Relaxed structures: R-3m Sb2Te3(0001) on P63/mmc K3As(0001)

7 cells of Sb2Te3(0001) on 4 of K3As(0001), with [5-4-10] along [11-20]; the film is strained by +1.6% and +1.6% in the plane and −1.9% along its normal. The learned potential PET-MAD placed the film on the substrate, for up to three pairs of terminations. DFT then relaxed up to 6 Å on each side of the interface, with the rest of the substrate held and the rest of the film rigid, and the same atoms of each slab alone.

The interface (20 As, 60 K, 42 Sb and 63 Te atoms), relaxed in r2SCAN+rVV10:
185
Lattice="11.5095 0 0 -5.7547 9.9675 0 0 0 67.2" pbc="T T F"
K 0.006 3.327 6.54
K 5.761 3.327 6.54
K -2.871 8.311 6.54
K 2.884 8.311 6.54
K 0.006 0.001 8.298
K 5.761 0.001 8.298
As 2.871 1.655 8.293
As 8.626 1.655 8.293
K -2.871 4.985 8.298
K 2.884 4.985 8.298
As -0.006 6.639 8.293
As 5.749 6.639 8.293
K -0.001 3.322 10.038
K 5.753 3.322 10.038
K -2.879 8.306 10.038
K 2.876 8.306 10.038
K 2.877 1.661 11.723
K 8.632 1.661 11.723
K 0 6.645 11.723
K 5.755 6.645 11.723
K 0 0 13.432
K 5.755 0 13.432
As 0 3.322 13.432
As 5.755 3.322 13.432
K -2.877 4.984 13.432
K 2.877 4.984 13.432
As -2.877 8.306 13.432
As 2.877 8.306 13.432
K 2.877 1.661 15.141
K 8.632 1.661 15.141
K 0 6.645 15.141
K 5.755 6.645 15.141
K 0 3.322 16.808
K 5.755 3.322 16.808
K -2.877 8.306 16.808
K 2.877 8.306 16.808
K 0 0 18.517
K 5.755 0 18.517
As 2.877 1.661 18.517
As 8.632 1.661 18.517
K -2.877 4.984 18.517
K 2.877 4.984 18.517
As 0 6.645 18.517
As 5.755 6.645 18.517
K 0 3.322 20.226
K 5.755 3.322 20.226
K -2.877 8.306 20.226
K 2.877 8.306 20.226
K 2.877 1.661 21.892
K 8.632 1.661 21.892
K 0 6.645 21.892
K 5.755 6.645 21.892
K 0 0 23.602
K 5.755 0 23.602
As 0 3.322 23.602
As 5.755 3.322 23.602
K -2.877 4.984 23.602
K 2.877 4.984 23.602
As -2.877 8.306 23.602
As 2.877 8.306 23.602
K 2.877 1.661 25.311
K 8.632 1.661 25.311
K 0 6.645 25.311
K 5.755 6.645 25.311
K 0.002 3.323 27.1
K 5.754 3.569 27.128
K -3.083 8.181 27.127
K 3.097 8.205 27.131
K 5.757 0.004 27.772
As 5.755 6.649 28.538
As 2.867 1.584 28.611
As 8.572 1.72 28.609
As 0.072 6.68 28.609
K 8.386 4.972 29.664
K 2.977 5.227 29.668
K -5.609 9.771 29.67
K 0 3.341 30.502
K 5.367 2.439 30.608
K -1.892 8.448 30.605
K 2.288 9.117 30.611
Te 9.882 1.426 33.033
Te 2.498 2.893 33.035
Te -0.83 5.734 33.037
Te 6.65 4.377 33.111
Te 3.329 7.06 33.12
Te -4.195 8.582 33.12
Te 5.763 0.028 33.152
Sb 0.774 0.97 34.752
Sb 4.95 2.412 34.838
Sb 9.077 3.821 34.751
Sb 1.643 5.179 34.753
Sb 5.75 6.645 34.81
Sb -1.698 8.074 34.838
Sb 2.475 9.449 34.839
Te 3.296 0.495 36.658
Te 7.4 1.907 36.659
Te 0.001 3.337 36.688
Te 4.092 4.758 36.669
Te -3.279 6.164 36.669
Te 0.81 7.61 36.662
Te 4.94 9.049 36.667
Sb 5.749 0.009 38.65
Sb 9.859 1.433 38.65
Sb 2.46 2.857 38.65
Sb 6.571 4.281 38.65
Sb -0.828 5.705 38.65
Sb 3.282 7.129 38.65
Sb -4.117 8.553 38.65
Te 0.815 0.96 40.32
Te 4.926 2.384 40.32
Te 9.036 3.808 40.32
Te 1.637 5.232 40.32
Te 5.748 6.656 40.32
Te -1.651 8.08 40.32
Te 2.459 9.504 40.32
Te 3.281 0.485 43.272
Te 7.391 1.909 43.272
Te -0.008 3.333 43.272
Te 4.103 4.756 43.272
Te -3.296 6.181 43.272
Te 0.814 7.604 43.272
Te 4.925 9.028 43.272
Sb 5.748 0.01 44.94
Sb 9.858 1.434 44.94
Sb 2.459 2.858 44.94
Sb 6.57 4.282 44.94
Sb -0.829 5.706 44.94
Sb 3.282 7.13 44.94
Sb -4.117 8.554 44.94
Te 0.815 0.959 46.884
Te 4.925 2.383 46.884
Te 9.036 3.807 46.884
Te 1.637 5.231 46.884
Te 5.747 6.655 46.884
Te -1.652 8.079 46.884
Te 2.459 9.503 46.884
Sb 3.282 0.484 48.829
Sb 7.393 1.908 48.829
Sb -0.006 3.332 48.829
Sb 4.104 4.756 48.829
Sb -3.295 6.18 48.829
Sb 0.816 7.604 48.829
Sb 4.926 9.028 48.829
Te 5.748 0.011 50.499
Te 9.858 1.435 50.499
Te 2.459 2.859 50.499
Te 6.57 4.283 50.499
Te -0.829 5.707 50.499
Te 3.281 7.131 50.499
Te -4.118 8.555 50.499
Te 0.814 0.959 53.451
Te 4.925 2.383 53.451
Te 9.035 3.807 53.451
Te 1.636 5.231 53.451
Te 5.747 6.655 53.451
Te -1.652 8.079 53.451
Te 2.459 9.503 53.451
Sb 3.282 0.485 55.119
Sb 7.392 1.909 55.119
Sb -0.007 3.333 55.119
Sb 4.104 4.757 55.119
Sb -3.295 6.181 55.119
Sb 0.815 7.605 55.119
Sb 4.926 9.029 55.119
Te 5.747 0.011 57.058
Te 9.857 1.435 57.058
Te 2.458 2.859 57.058
Te 6.569 4.282 57.058
Te -0.83 5.706 57.058
Te 3.281 7.13 57.058
Te -4.119 8.554 57.058
Sb 0.817 0.959 59.007
Sb 4.927 2.382 59.007
Sb 9.038 3.806 59.007
Sb 1.639 5.23 59.007
Sb 5.75 6.654 59.007
Sb -1.649 8.078 59.007
Sb 2.461 9.502 59.007
Te 3.283 0.483 60.672
Te 7.394 1.907 60.672
Te -0.005 3.331 60.672
Te 4.105 4.755 60.672
Te -3.294 6.179 60.672
Te 0.817 7.603 60.672
Te 4.928 9.027 60.672

The strained slab of R-3m Sb2Te3(0001) alone (42 Sb and 63 Te atoms), relaxed in r2SCAN+rVV10:
105
Lattice="11.5095 0 0 -5.7547 9.9675 0 0 0 40.96" pbc="T T F"
Te 5.757 0.018 6.692
Te 9.865 1.438 6.695
Te 2.467 2.863 6.695
Te 6.58 4.287 6.694
Te -0.821 5.712 6.696
Te 3.288 7.134 6.698
Te -4.107 8.561 6.692
Sb 0.824 0.97 8.359
Sb 4.936 2.394 8.358
Sb 9.047 3.817 8.358
Sb 1.644 5.24 8.36
Sb 5.76 6.666 8.357
Sb -1.642 8.09 8.357
Sb 2.467 9.513 8.359
Te 3.292 0.492 10.307
Te 7.403 1.916 10.308
Te 0 3.339 10.31
Te 4.112 4.764 10.306
Te -3.285 6.187 10.307
Te 0.824 7.611 10.308
Te 4.935 9.034 10.306
Sb 5.758 0.015 12.246
Sb 9.869 1.439 12.246
Sb 2.47 2.863 12.246
Sb 6.58 4.287 12.246
Sb -0.819 5.71 12.246
Sb 3.292 7.135 12.246
Sb -4.107 8.558 12.246
Te 0.825 0.966 13.916
Te 4.935 2.39 13.916
Te 9.046 3.813 13.916
Te 1.647 5.237 13.916
Te 5.757 6.661 13.916
Te -1.642 8.085 13.916
Te 2.469 9.509 13.916
Te 3.29 0.49 16.867
Te 7.401 1.914 16.867
Te 0.002 3.338 16.867
Te 4.112 4.762 16.867
Te -3.287 6.186 16.867
Te 0.824 7.61 16.867
Te 4.934 9.034 16.867
Sb 5.758 0.015 18.536
Sb 9.868 1.44 18.536
Sb 2.469 2.863 18.536
Sb 6.58 4.287 18.536
Sb -0.819 5.711 18.536
Sb 3.291 7.135 18.536
Sb -4.108 8.559 18.536
Te 0.824 0.965 20.48
Te 4.935 2.389 20.48
Te 9.045 3.812 20.48
Te 1.647 5.236 20.48
Te 5.757 6.66 20.48
Te -1.642 8.084 20.48
Te 2.469 9.508 20.48
Sb 3.292 0.489 22.425
Sb 7.402 1.913 22.425
Sb 0.003 3.337 22.425
Sb 4.114 4.761 22.425
Sb -3.285 6.185 22.425
Sb 0.825 7.609 22.425
Sb 4.936 9.033 22.425
Te 5.757 0.016 24.095
Te 9.868 1.44 24.095
Te 2.469 2.864 24.095
Te 6.579 4.288 24.095
Te -0.82 5.712 24.095
Te 3.291 7.136 24.095
Te -4.108 8.56 24.095
Te 0.824 0.965 27.047
Te 4.934 2.389 27.047
Te 9.045 3.813 27.047
Te 1.646 5.237 27.047
Te 5.757 6.66 27.047
Te -1.643 8.084 27.047
Te 2.468 9.508 27.047
Sb 3.291 0.49 28.715
Sb 7.402 1.914 28.715
Sb 0.003 3.338 28.715
Sb 4.113 4.762 28.715
Sb -3.286 6.186 28.715
Sb 0.825 7.61 28.715
Sb 4.935 9.034 28.715
Te 5.756 0.016 30.654
Te 9.867 1.44 30.654
Te 2.468 2.864 30.654
Te 6.579 4.288 30.654
Te -0.82 5.712 30.654
Te 3.29 7.136 30.654
Te -4.109 8.559 30.654
Sb 0.826 0.964 32.603
Sb 4.937 2.388 32.603
Sb 9.047 3.812 32.603
Sb 1.649 5.236 32.603
Sb 5.759 6.66 32.603
Sb -1.64 8.083 32.603
Sb 2.471 9.507 32.603
Te 3.293 0.488 34.268
Te 7.403 1.912 34.268
Te 0.005 3.336 34.268
Te 4.115 4.76 34.268
Te -3.284 6.184 34.268
Te 0.827 7.608 34.268
Te 4.937 9.032 34.268
